Relaxed structures from a DFT study of a regular O atom near the interface of amorphous HfO2 on amorphous InGa3Zn2O8

They can include metastable forms and reference structures, such as a clean host or a free molecule. Learned potentials proposed many of the starting structures, and made any amorphous part.

A reaction's end (Ga30HHf40In10O160Zn20, charge +1), relaxed in HSE06:
261
Lattice="11 0 0 0 11 0 0 0 25.96" pbc="T T T"
O 6.337 8.357 0
Ga 0.894 4.827 0.195
O 0.651 1.308 0.374
Ga 1.833 9.324 0.561
O 4.529 5.732 0.727
O 4.305 10.975 0.653
O 0.619 7.97 0.781
O 10.293 5.815 0.942
O 3.485 8.451 0.902
Zn 4.767 1.877 1.004
In 9.742 2.434 1.098
O 7.718 9.94 1.324
Zn 7.294 0.837 1.72
O 1.849 5.477 1.685
O 7.202 5.856 1.716
Zn 7.1 7.955 1.797
In 9.784 9.814 1.851
O 1.02 10.329 1.931
Ga 1.399 1.275 2.129
O 6.226 2.614 2.146
Zn 5.721 4.574 2.099
Ga 4.511 9.769 2.093
O 3.151 2.009 2.183
Ga 0.523 6.746 2.267
O 9.068 7.774 2.346
O 0.584 3.006 2.383
In 3.472 6.761 2.447
O 9.342 0.861 2.472
O 8.9 3.715 2.553
Ga 8.909 5.599 2.55
Zn 2.638 3.824 2.706
O 5.226 8.073 2.859
O 5.773 0.048 2.983
O 1.719 7.844 3.14
O 4.234 4.916 3.372
O 10.604 5.77 3.549
O 3.335 10.162 3.456
Zn 7.555 2.866 3.635
Zn 4.037 0.998 3.713
Ga 1.506 9.653 3.722
Ga 0.168 4.047 3.881
O 10.278 9.652 3.991
O 1.167 0.75 4.061
O 8.193 6.055 4.307
In 10.08 0.798 4.502
In 9.04 7.966 4.495
Ga 6.742 10.663 4.476
O 1.9 4.247 4.564
Ga 5.437 7.894 4.708
O 7.09 8.898 4.677
O 8.015 0.986 4.936
O 3.46 6.904 4.881
O 10.243 2.96 5.037
O 6.601 3.583 5.098
Ga 3.448 5.064 5.151
O 3.68 1.961 5.279
Ga 7.206 5.21 5.562
O 1.595 9.317 5.571
O 5.893 6.463 5.718
O 5.863 0.262 5.971
In 1.88 1.295 6.008
Ga 2.74 8.041 6.106
Zn 5.059 2.92 6.165
O 4.548 8.722 6.316
O 10.789 0.353 6.546
O 9.706 7.925 6.455
Zn 10.996 9.346 6.666
Ga 7.446 1.141 6.761
Ga 10.411 3.418 6.804
O 4.065 4.55 6.823
Ga 4.703 10.413 7.084
O 1.018 2.665 7.32
O 7.908 5.212 7.293
O 10.494 5.165 7.287
O 2.994 0.046 7.379
Zn 5.622 7.266 7.406
O 6.304 2.344 7.581
O 9.062 2.345 7.588
Ga 9.083 6.642 7.614
O 1.995 7.476 7.686
O 8.288 10.795 7.79
Ga 9.912 0.653 8.204
Zn 0.874 5.946 8.248
O 7.365 7.681 8.226
O 5.745 10.423 8.582
In 7.656 3.636 8.708
Ga 4.19 4.714 8.743
O 0.353 9.888 8.66
Ga 7.404 9.451 8.831
O 4.498 6.701 8.878
Ga 2.158 10.412 8.897
Zn 1.719 2.725 9.034
O 3.722 2.938 9.148
Zn 5.486 1.521 9.165
O 10.145 6.943 9.205
Ga 2.796 7.446 9.415
O 5.968 4.675 9.55
O 2.311 5.535 9.574
O 3.403 9.227 9.559
O 1.928 0.848 9.984
O 9.895 1.038 10.044
Ga 10.669 8.748 9.996
O 7.144 2.1 10.126
O 8.893 9.387 10.124
In 6.296 6.671 10.163
O 8.786 4.209 10.493
O 6.358 8.859 10.464
O 1.285 7.908 10.583
O 4.796 0.725 10.745
Ga 9.495 5.915 10.677
Ga 4.807 9.91 10.66
O 1.035 3.247 10.755
Ga 8.289 0.959 10.987
In 3.342 2.088 11.147
Zn 0.476 0.535 11.168
O 8.104 6.926 11.17
Ga 1.776 4.926 11.354
Zn 7.224 3.482 11.669
O 3.424 4.095 11.711
O 10.934 5.442 11.681
Ga 7.874 8.863 11.654
O 0.054 9.677 11.846
O 5.141 6.623 11.887
In 10.279 3.183 12.039
O 7.596 10.743 12.176
O 4.419 9.382 12.366
O 8.414 2.089 12.507
Ga 4.736 5.016 12.532
Ga 1.097 8.124 12.477
O 2.021 6.414 12.797
O 2.9 1.134 12.921
O 0.091 1.359 12.913
O 6.001 3.815 13.066
Zn 5.617 8.072 13.152
O 7.512 8.332 13.348
O 1.122 3.812 13.393
O 10.56 7.528 13.463
Zn 10.391 10.508 13.462
O 9.474 4.381 13.635
Zn 3.395 10.339 13.572
Hf 0.121 5.599 13.859
Hf 7.402 0.839 14.048
O 2.086 8.701 14.044
Hf 1.706 2.119 14.13
O 4.163 5.268 14.304
Zn 8.942 7.776 14.47
Hf 3.094 6.938 14.634
O 8.872 10.723 14.698
O 5.715 1.838 14.905
O 4.869 7.897 14.939
Hf 5.187 3.768 15.175
O 6.204 10.441 15.236
O 0.343 10.642 15.158
O 8.533 2.189 15.289
O 1.573 5.74 15.309
O 3.088 10.847 15.431
O 3.155 2.901 15.477
Hf 8.649 4.257 15.517
O 6.86 5.014 15.568
O 10.031 5.812 15.657
O 0.627 2.052 15.853
Hf 9.934 0.851 16.095
O 8.034 7.86 16.138
Hf 1.58 9.461 16.13
Hf 4.806 0.52 16.3
H 0.024 3.37 16.331
Hf 6.174 8.674 16.344
O 2.634 7.633 16.573
O 10.958 8.111 16.738
Hf 0.691 6.257 17.047
O 0.145 4.019 17.061
O 5.3 3.877 17.175
Hf 2.069 2.947 17.27
O 4.756 9.711 17.439
O 8.459 4.292 17.533
O 9.916 10.398 17.535
O 5.465 7.142 17.58
O 6.114 1.107 17.736
Hf 6.773 5.534 17.837
Hf 9.069 8.468 17.808
O 3.607 1.705 17.871
O 9.63 1.861 17.872
O 2.163 10.017 17.909
O 2.258 4.81 18.023
O 7.333 9.528 18.033
Hf 3.65 8.057 18.399
O 1.158 1.67 18.608
O 8.188 6.779 18.686
O 10.754 5.705 18.83
Hf 5.34 2.731 18.883
Hf 10.038 3.636 18.859
O 1.664 7.49 18.997
Hf 10.223 0.448 19.238
Hf 2.743 0.403 19.358
Hf 6.613 10.966 19.382
O 6.1 4.681 19.477
O 10.116 8.341 19.569
O 3.841 6.416 19.666
O 7.028 2.057 19.883
Hf 1.805 5.6 19.907
O 4.725 0.89 20.024
O 3.512 9.387 20.011
O 8.804 4.475 20.156
O 0.855 10.678 20.179
O 8.526 10.771 20.159
O 0.742 3.875 20.255
O 4.201 3.381 20.447
Hf 9.447 6.424 20.411
O 9.93 2.075 20.458
Hf 0.893 8.689 20.557
O 6.269 9.757 21.032
O 2.401 1.557 21.136
Hf 4.74 5.281 21.181
O 0.402 6.708 21.269
O 8.125 7.638 21.349
Hf 7.657 3.265 21.365
Hf 0.616 2.314 21.535
O 2.667 5.532 21.733
Hf 4.445 9.009 21.86
Hf 8.22 9.576 21.866
Hf 4.235 1.974 22.038
O 6.622 4.869 22.01
O 5.343 7.147 22.002
O 10.361 9.418 21.97
O 2.338 8.371 22.063
O 9.112 5.561 22.389
O 6.249 2.13 22.53
O 4.244 10.923 22.523
O 4.247 3.942 22.91
Hf 7.27 6.624 22.941
O 8.716 2.781 22.999
O 0.493 3.469 23.132
Hf 1.676 6.719 23.072
O 0.474 0.921 23.226
O 7.308 8.648 23.525
O 8.766 10.706 23.526
Hf 10.763 10.128 23.79
Hf 9.658 4.38 23.921
O 3.19 1.674 24.027
O 0.39 8.164 23.965
O 4.31 8.887 24.006
Hf 7.113 2.173 24.439
O 3.153 6.338 24.385
O 0.352 5.758 24.505
O 5.84 5.941 24.478
Hf 3.95 10.821 24.558
O 6.105 0.263 24.677
Hf 1.289 2.17 24.67
O 8.581 6.433 24.67
Hf 4.168 4.465 24.792
O 1.93 10.251 24.95
O 8.055 3.875 25.122
Hf 7.549 9.938 25.164
O 5.429 2.976 25.409
Hf 10.243 7.328 25.396
Hf 4.678 7.434 25.366
O 10.704 3.471 25.54
O 2.357 3.805 25.471
O 9.666 9.37 25.54
Zn 7.249 5.464 25.82
O 8.223 1.238 25.897

A reaction's end (Ga30HHf40In10O160Zn20, charge +1), relaxed in HSE06:
261
Lattice="11 0 0 0 11 0 0 0 25.96" pbc="T T T"
O 6.273 8.394 0.01
Ga 0.874 4.819 0.186
O 0.652 1.323 0.408
Ga 1.806 9.352 0.577
O 4.518 5.724 0.743
O 4.3 10.977 0.665
O 10.289 5.827 0.937
O 0.463 8.108 0.871
O 3.44 8.448 0.912
Zn 4.788 1.873 1.013
In 9.765 2.433 1.113
O 7.74 9.952 1.281
Zn 7.317 0.836 1.688
O 1.834 5.509 1.659
O 7.189 5.838 1.71
Zn 7.083 7.958 1.774
In 9.803 9.785 1.827
O 1.067 10.37 1.969
O 6.241 2.616 2.148
Zn 5.713 4.567 2.1
Ga 4.506 9.768 2.098
Ga 1.421 1.287 2.154
O 3.169 2.021 2.195
Ga 0.519 6.767 2.266
O 0.605 3.028 2.389
O 9.009 7.767 2.355
O 9.358 0.845 2.465
Ga 8.897 5.62 2.549
In 3.47 6.758 2.459
O 8.928 3.728 2.564
Zn 2.626 3.837 2.709
O 5.221 8.072 2.858
O 5.786 0.048 2.962
O 1.734 7.848 3.137
O 4.224 4.912 3.381
O 10.6 5.796 3.547
O 3.363 10.161 3.494
Zn 7.569 2.869 3.627
Zn 4.057 1.006 3.72
Ga 1.53 9.652 3.736
Ga 0.15 4.066 3.877
O 10.284 9.64 3.975
O 1.177 0.765 4.088
O 8.195 6.056 4.312
In 10.088 0.786 4.494
In 9.031 7.971 4.497
Ga 6.748 10.663 4.456
O 1.883 4.263 4.572
Ga 5.429 7.896 4.711
O 7.08 8.9 4.69
O 8.022 0.984 4.922
O 3.455 6.9 4.892
O 10.249 2.964 5.037
O 6.614 3.579 5.097
Ga 3.437 5.061 5.162
O 3.682 1.99 5.271
Ga 7.204 5.213 5.556
O 1.594 9.296 5.583
O 5.886 6.458 5.716
O 5.853 0.275 5.941
In 1.887 1.329 6.012
Ga 2.737 8.023 6.13
Zn 5.062 2.937 6.156
O 4.546 8.715 6.325
O 10.79 0.351 6.548
O 9.705 7.933 6.457
Ga 7.434 1.15 6.735
Zn 10.998 9.347 6.673
Ga 10.418 3.43 6.799
O 4.057 4.55 6.838
Ga 4.704 10.417 7.058
O 1.013 2.67 7.342
O 7.913 5.223 7.285
O 10.502 5.171 7.303
O 2.999 0.056 7.363
Zn 5.625 7.257 7.408
O 6.303 2.352 7.568
O 9.057 2.358 7.566
Ga 9.093 6.647 7.615
O 2.006 7.44 7.71
O 8.279 10.806 7.767
Ga 9.895 0.677 8.175
O 7.37 7.683 8.216
Zn 0.887 5.915 8.292
O 5.742 10.437 8.558
In 7.66 3.648 8.678
O 0.384 9.864 8.66
Ga 4.189 4.705 8.761
Ga 7.405 9.457 8.798
O 4.501 6.689 8.884
Ga 2.172 10.409 8.878
Zn 5.491 1.519 9.148
Zn 1.732 2.744 9.052
O 3.734 2.926 9.164
O 10.156 6.944 9.217
Ga 2.8 7.424 9.443
O 5.978 4.672 9.566
O 2.321 5.507 9.632
O 3.401 9.217 9.556
O 1.961 0.851 9.97
O 9.899 1.034 10.011
Ga 10.696 8.745 10
O 7.157 2.111 10.097
O 8.909 9.382 10.1
In 6.273 6.672 10.181
O 6.351 8.867 10.427
O 8.814 4.224 10.457
O 1.292 7.864 10.609
Ga 4.8 9.908 10.645
Ga 9.489 5.932 10.674
O 4.845 0.721 10.752
O 1.013 3.248 10.767
Ga 8.31 1.001 10.982
Zn 0.478 0.563 11.112
In 3.368 2.039 11.162
O 8.085 6.929 11.172
Ga 1.787 4.869 11.447
Zn 7.237 3.503 11.585
Ga 7.859 8.878 11.596
O 3.476 4.041 11.733
O 10.872 5.434 11.761
O 0.118 9.68 11.82
O 5.052 6.667 11.877
In 10.26 3.22 12.074
O 7.624 10.771 12.155
O 4.407 9.394 12.347
O 8.431 2.138 12.488
Ga 4.722 5.045 12.535
Ga 1.131 8.111 12.498
O 2.034 6.384 12.83
O 2.88 1.071 12.937
O 0.101 1.381 12.866
O 6.184 4.068 13.009
Zn 5.58 8.092 13.162
O 1.256 3.896 13.328
O 7.45 8.409 13.287
Zn 10.531 10.552 13.423
O 10.563 7.578 13.529
Zn 3.408 10.29 13.615
O 9.726 4.214 13.934
Hf 0.141 5.649 13.894
Hf 7.415 0.712 14.065
Hf 1.69 2.16 14.069
O 2.141 8.629 14.071
O 4.268 5.223 14.382
Zn 8.966 8.346 14.393
O 8.963 10.53 14.645
O 5.793 1.97 14.729
Hf 3.16 6.899 14.697
O 4.908 7.909 14.976
Hf 5.677 3.955 15.083
O 0.475 10.591 15.124
O 8.55 1.976 15.306
O 6.176 10.55 15.276
O 1.557 5.741 15.353
O 3.152 2.551 15.501
O 3.292 10.61 15.523
O 0.545 2.049 15.739
O 7.332 4.878 15.659
O 9.978 5.916 15.816
H 9.247 6.57 15.843
Hf 9.13 3.888 15.881
Hf 10.02 0.727 16.086
Hf 4.657 0.929 16.128
O 8.12 7.878 16.079
Hf 1.634 9.381 16.172
Hf 6.197 8.755 16.431
O 2.744 7.585 16.627
O 0.048 8.052 16.784
O 0.014 4.048 17.029
O 5.413 3.868 17.094
Hf 1.881 2.925 17.173
Hf 0.783 6.184 17.188
O 5.569 7.074 17.536
O 10.06 10.318 17.521
O 5.987 1.116 17.625
O 9.629 1.804 17.819
O 8.487 4.175 17.777
Hf 9.163 8.423 17.813
O 3.526 1.772 17.871
Hf 6.87 5.471 17.863
O 4.95 9.597 17.858
O 7.479 9.56 17.925
O 2.171 10.028 17.915
O 2.227 4.762 18.027
Hf 3.742 7.976 18.459
O 1.094 1.718 18.585
O 8.274 6.747 18.672
Hf 5.293 2.728 18.847
Hf 10.14 3.597 18.928
O 10.803 5.673 18.945
O 1.711 7.407 18.997
Hf 10.135 0.395 19.235
Hf 6.46 10.862 19.23
Hf 2.708 0.421 19.329
O 6.172 4.603 19.504
O 10.184 8.327 19.575
O 3.902 6.34 19.673
O 6.951 1.986 19.81
O 4.658 0.858 19.974
Hf 1.84 5.535 19.978
O 3.318 9.326 20.086
O 8.428 10.725 20.081
O 0.805 10.706 20.174
O 0.803 3.82 20.345
O 8.935 4.454 20.315
O 9.924 2.024 20.439
O 4.2 3.378 20.458
Hf 9.498 6.435 20.488
Hf 1.002 8.7 20.532
O 6.181 9.7 20.925
O 2.397 1.515 21.144
Hf 4.773 5.258 21.239
Hf 7.592 3.232 21.267
O 0.459 6.713 21.288
O 8.087 7.635 21.323
Hf 0.6 2.202 21.55
O 2.71 5.56 21.785
Hf 8.148 9.581 21.8
Hf 4.413 9.004 21.886
O 10.318 9.398 21.941
Hf 4.225 1.961 22.039
O 6.668 4.877 22.023
O 5.311 7.137 22.015
O 2.311 8.397 22.148
O 6.238 2.119 22.504
O 9.164 5.713 22.526
O 4.276 10.921 22.538
O 8.715 2.77 22.893
O 4.265 3.928 22.928
Hf 7.252 6.662 22.975
O 0.52 3.41 23.126
Hf 1.657 6.734 23.108
O 0.453 0.891 23.249
O 7.162 8.707 23.445
O 8.706 10.703 23.47
Hf 10.697 10.102 23.749
Hf 9.707 4.294 23.826
O 3.193 1.67 24.021
O 0.39 8.173 24.003
O 4.272 8.885 24.023
Hf 7.113 2.203 24.411
O 3.115 6.325 24.433
O 0.315 5.752 24.505
O 5.799 5.949 24.481
Hf 3.952 10.821 24.576
O 6.11 0.296 24.702
Hf 1.299 2.134 24.692
Hf 4.159 4.463 24.812
O 8.434 6.709 24.771
O 8.046 3.963 24.977
O 1.94 10.288 24.978
Hf 7.52 9.912 25.122
O 5.442 2.989 25.417
Hf 10.204 7.326 25.399
Hf 4.638 7.433 25.383
O 10.686 3.464 25.522
O 2.343 3.788 25.479
O 9.625 9.398 25.482
Zn 7.251 5.489 25.807
O 8.238 1.34 25.887
